Relaxed structures from a DFT study of SiCl2OH adsorbed on Ru/Si-terminated CsCl-type RuSi(110)

They can include metastable forms and reference structures, such as a clean host or a free molecule. Learned potentials proposed many of the starting structures, and made any amorphous part.

A slab (Cl2HORu32Si33), relaxed in rev-vdW-DF2 with the first 32 atoms held:
69
Lattice="10.1525 0 0 -3.3842 9.5719 0 0 0 22.5" pbc="T T F"
Ru 0.846 1.196 6
Si 3.384 1.196 6
Ru 5.922 1.196 6
Si 8.46 1.196 6
Si 0 3.59 6
Ru 2.538 3.59 6
Si 5.076 3.59 6
Ru 7.614 3.59 6
Ru -0.846 5.982 6
Si 1.692 5.982 6
Ru 4.23 5.982 6
Si 6.768 5.982 6
Si -1.692 8.375 6
Ru 0.846 8.375 6
Si 3.384 8.375 6
Ru 5.922 8.375 6
Si 0 0 8.072
Ru 2.538 0 8.072
Si 5.076 0 8.072
Ru 7.614 0 8.072
Ru -0.846 2.393 8.072
Si 1.692 2.393 8.072
Ru 4.23 2.393 8.072
Si 6.768 2.393 8.072
Si -1.692 4.786 8.072
Ru 0.846 4.786 8.072
Si 3.384 4.786 8.072
Ru 5.922 4.786 8.072
Ru -2.538 7.179 8.072
Si 0 7.179 8.072
Ru 2.538 7.179 8.072
Si 5.076 7.179 8.072
Ru 0.848 1.193 10.088
Ru 5.923 1.189 10.085
Ru 2.514 3.604 10.114
Ru 7.611 3.591 10.089
Ru -0.823 5.964 10.114
Ru 4.203 5.999 10.116
Ru 0.87 8.355 10.116
Ru 5.915 8.373 10.086
Si 3.384 1.196 10.181
Si 8.463 1.2 10.171
Si -0.016 3.566 10.166
Si 5.083 3.589 10.183
Si 1.705 6.001 10.209
Si 6.768 5.982 10.181
Si -1.695 8.381 10.184
Si 3.393 8.388 10.202
Ru 2.544 0.013 12.129
Ru 7.637 0.03 12.125
Ru -0.841 2.4 12.117
Ru 4.244 2.376 12.12
Ru 5.93 4.797 12.129
Ru 7.596 7.184 12.12
Si 5.086 0.012 12.248
Si 3.405 4.733 12.224
Ru 0.861 4.806 12.226
Si -0.056 7.183 12.223
Ru 2.543 7.189 12.217
Si 5.084 7.191 12.249
Si 0.02 0.008 12.275
Si 1.707 2.411 12.283
Si 6.77 2.415 12.275
Si -1.682 4.803 12.279
Si 1.126 5.099 14.543
Cl 2.371 6.955 14.764
O 1.987 3.968 15.379
Cl -0.48 5.621 15.785
H 1.976 4.02 16.35

A slab (Cl2HORu32Si33), relaxed in rev-vdW-DF2 with the first 32 atoms held:
69
Lattice="10.1525 0 0 -3.3842 9.5719 0 0 0 22.5" pbc="T T F"
Ru 0.846 1.196 6
Si 3.384 1.196 6
Ru 5.922 1.196 6
Si 8.46 1.196 6
Si 0 3.59 6
Ru 2.538 3.59 6
Si 5.076 3.59 6
Ru 7.614 3.59 6
Ru -0.846 5.982 6
Si 1.692 5.982 6
Ru 4.23 5.982 6
Si 6.768 5.982 6
Si -1.692 8.375 6
Ru 0.846 8.375 6
Si 3.384 8.375 6
Ru 5.922 8.375 6
Si 0 0 8.072
Ru 2.538 0 8.072
Si 5.076 0 8.072
Ru 7.614 0 8.072
Ru -0.846 2.393 8.072
Si 1.692 2.393 8.072
Ru 4.23 2.393 8.072
Si 6.768 2.393 8.072
Si -1.692 4.786 8.072
Ru 0.846 4.786 8.072
Si 3.384 4.786 8.072
Ru 5.922 4.786 8.072
Ru -2.538 7.179 8.072
Si 0 7.179 8.072
Ru 2.538 7.179 8.072
Si 5.076 7.179 8.072
Ru 0.848 1.193 10.088
Ru 5.923 1.189 10.085
Ru 2.514 3.604 10.114
Ru 7.611 3.591 10.089
Ru -0.823 5.964 10.114
Ru 4.203 5.999 10.116
Ru 0.871 8.355 10.116
Ru 5.915 8.374 10.086
Si 3.384 1.196 10.181
Si 8.463 1.199 10.171
Si -0.016 3.566 10.166
Si 5.083 3.589 10.183
Si 1.705 6.001 10.209
Si 6.768 5.982 10.181
Si -1.695 8.381 10.184
Si 3.393 8.388 10.202
Ru 2.544 0.013 12.129
Ru 7.636 0.031 12.125
Ru -0.841 2.399 12.117
Ru 4.243 2.376 12.12
Ru 5.931 4.796 12.129
Ru 7.595 7.184 12.12
Si 5.086 0.012 12.248
Si 3.405 4.733 12.224
Ru 0.86 4.807 12.226
Si -0.056 7.184 12.223
Ru 2.545 7.188 12.217
Si 5.085 7.192 12.248
Si 0.02 0.008 12.275
Si 1.707 2.412 12.284
Si 6.77 2.415 12.275
Si -1.683 4.803 12.278
Si 1.123 5.101 14.543
Cl 2.374 6.952 14.764
O 1.978 3.969 15.383
Cl -0.483 5.633 15.781
H 1.966 4.021 16.354

A slab (Cl2HORu32Si33), relaxed in rev-vdW-DF2 with the first 32 atoms held:
69
Lattice="10.1525 0 0 -3.3842 9.5719 0 0 0 22.5" pbc="T T F"
Ru 0.846 1.196 6
Si 3.384 1.196 6
Ru 5.922 1.196 6
Si 8.46 1.196 6
Si 0 3.59 6
Ru 2.538 3.59 6
Si 5.076 3.59 6
Ru 7.614 3.59 6
Ru -0.846 5.982 6
Si 1.692 5.982 6
Ru 4.23 5.982 6
Si 6.768 5.982 6
Si -1.692 8.375 6
Ru 0.846 8.375 6
Si 3.384 8.375 6
Ru 5.922 8.375 6
Si 0 0 8.072
Ru 2.538 0 8.072
Si 5.076 0 8.072
Ru 7.614 0 8.072
Ru -0.846 2.393 8.072
Si 1.692 2.393 8.072
Ru 4.23 2.393 8.072
Si 6.768 2.393 8.072
Si -1.692 4.786 8.072
Ru 0.846 4.786 8.072
Si 3.384 4.786 8.072
Ru 5.922 4.786 8.072
Ru -2.538 7.179 8.072
Si 0 7.179 8.072
Ru 2.538 7.179 8.072
Si 5.076 7.179 8.072
Ru 0.849 1.188 10.087
Ru 5.923 1.193 10.09
Ru 2.534 3.59 10.091
Ru 7.592 3.6 10.112
Ru -0.872 5.997 10.114
Ru 4.25 5.962 10.113
Ru 0.838 8.373 10.086
Ru 5.943 8.358 10.11
Si 3.387 1.201 10.174
Si 8.46 1.195 10.179
Si 0.008 3.588 10.184
Si 5.061 3.567 10.165
Si 1.691 5.981 10.18
Si 6.781 6.002 10.205
Si -1.685 8.386 10.206
Si 3.381 8.382 10.183
Ru 2.566 0.031 12.13
Ru 7.621 0.015 12.129
Ru -0.832 2.369 12.119
Ru 4.238 2.408 12.12
Ru 0.851 4.801 12.131
Ru 2.518 7.181 12.118
Si -1.666 4.722 12.211
Ru 5.956 4.821 12.224
Ru -2.546 7.198 12.204
Si 5.014 7.187 12.21
Si 0.014 0.007 12.257
Si 5.099 0.011 12.273
Si 1.693 2.417 12.272
Si 6.78 2.413 12.289
Si 3.401 4.806 12.293
Si 0.003 7.196 12.254
Si 6.334 5.375 14.5
O 7.445 6.69 14.47
H 7.363 7.372 15.162
Cl 4.774 6.152 15.669
Cl 7.225 3.972 15.763

A slab (Cl2HORu32Si33), relaxed in rev-vdW-DF2 with the first 32 atoms held:
69
Lattice="10.1525 0 0 -3.3842 9.5719 0 0 0 22.5" pbc="T T F"
Ru 0.846 1.196 6
Si 3.384 1.196 6
Ru 5.922 1.196 6
Si 8.46 1.196 6
Si 0 3.59 6
Ru 2.538 3.59 6
Si 5.076 3.59 6
Ru 7.614 3.59 6
Ru -0.846 5.982 6
Si 1.692 5.982 6
Ru 4.23 5.982 6
Si 6.768 5.982 6
Si -1.692 8.375 6
Ru 0.846 8.375 6
Si 3.384 8.375 6
Ru 5.922 8.375 6
Si 0 0 8.072
Ru 2.538 0 8.072
Si 5.076 0 8.072
Ru 7.614 0 8.072
Ru -0.846 2.393 8.072
Si 1.692 2.393 8.072
Ru 4.23 2.393 8.072
Si 6.768 2.393 8.072
Si -1.692 4.786 8.072
Ru 0.846 4.786 8.072
Si 3.384 4.786 8.072
Ru 5.922 4.786 8.072
Ru -2.538 7.179 8.072
Si 0 7.179 8.072
Ru 2.538 7.179 8.072
Si 5.076 7.179 8.072
Ru 0.85 1.195 10.091
Ru 5.944 1.185 10.112
Ru 2.534 3.598 10.086
Ru 7.613 3.592 10.09
Ru -0.838 5.984 10.086
Ru 4.21 5.999 10.11
Ru 0.871 8.361 10.114
Ru 5.902 8.396 10.113
Si 3.375 1.197 10.184
Si 8.475 1.219 10.165
Si -0.004 3.584 10.174
Si 5.076 3.591 10.179
Si 1.684 5.97 10.205
Si 6.771 5.975 10.183
Si -1.692 8.377 10.18
Si 3.37 8.355 10.205
Ru 4.216 2.417 12.119
Ru 9.298 2.377 12.12
Ru 0.817 4.754 12.129
Ru 5.916 4.77 12.13
Ru -2.519 7.176 12.118
Ru -0.852 9.556 12.131
Si 5.049 0.064 12.211
Ru 2.545 7.158 12.203
Si 5.137 7.171 12.211
Ru 4.195 9.536 12.225
Si 1.69 2.368 12.272
Si 6.756 2.373 12.289
Si 3.369 4.779 12.257
Si 8.437 4.774 12.273
Si -0.003 7.161 12.253
Si 6.75 9.551 12.293
O 2.705 7.663 14.468
Si 3.807 8.986 14.499
H 2.79 6.981 15.16
Cl 5.366 8.225 15.681
Cl 6.283 0.816 15.753

A slab (Cl2HORu32Si33), relaxed in rev-vdW-DF2 with the first 32 atoms held:
69
Lattice="10.1525 0 0 -3.3842 9.5719 0 0 0 22.5" pbc="T T F"
Ru 0.846 1.196 6
Si 3.384 1.196 6
Ru 5.922 1.196 6
Si 8.46 1.196 6
Si 0 3.59 6
Ru 2.538 3.59 6
Si 5.076 3.59 6
Ru 7.614 3.59 6
Ru -0.846 5.982 6
Si 1.692 5.982 6
Ru 4.23 5.982 6
Si 6.768 5.982 6
Si -1.692 8.375 6
Ru 0.846 8.375 6
Si 3.384 8.375 6
Ru 5.922 8.375 6
Si 0 0 8.072
Ru 2.538 0 8.072
Si 5.076 0 8.072
Ru 7.614 0 8.072
Ru -0.846 2.393 8.072
Si 1.692 2.393 8.072
Ru 4.23 2.393 8.072
Si 6.768 2.393 8.072
Si -1.692 4.786 8.072
Ru 0.846 4.786 8.072
Si 3.384 4.786 8.072
Ru 5.922 4.786 8.072
Ru -2.538 7.179 8.072
Si 0 7.179 8.072
Ru 2.538 7.179 8.072
Si 5.076 7.179 8.072
Ru 0.849 1.193 10.091
Ru 5.923 1.188 10.086
Ru 2.512 3.602 10.113
Ru 7.611 3.59 10.09
Ru -0.828 5.965 10.112
Ru 4.208 5.996 10.11
Ru 0.868 8.356 10.114
Ru 5.913 8.376 10.086
Si 3.383 1.195 10.18
Si 8.463 1.201 10.174
Si -0.016 3.568 10.165
Si 5.084 3.588 10.183
Si 1.707 6.002 10.205
Si 6.767 5.982 10.179
Si -1.696 8.383 10.184
Si 3.392 8.386 10.206
Ru 2.551 0.01 12.131
Ru 7.635 0.037 12.129
Ru -0.834 2.406 12.12
Ru 4.238 2.375 12.118
Ru 5.935 4.798 12.129
Ru 7.587 7.184 12.119
Si 3.413 4.73 12.21
Ru 0.869 4.83 12.225
Si -0.069 7.182 12.211
Ru 2.559 7.178 12.204
Si 0.023 0.009 12.271
Si 5.091 0.008 12.254
Si 1.705 2.416 12.293
Si 6.771 2.418 12.273
Si -1.677 4.804 12.29
Si 5.078 7.195 12.257
Si 1.266 5.373 14.5
O 2.137 6.858 14.469
H 2.813 7.003 15.157
Cl 2.518 4.161 15.67
Cl -0.353 5.746 15.763
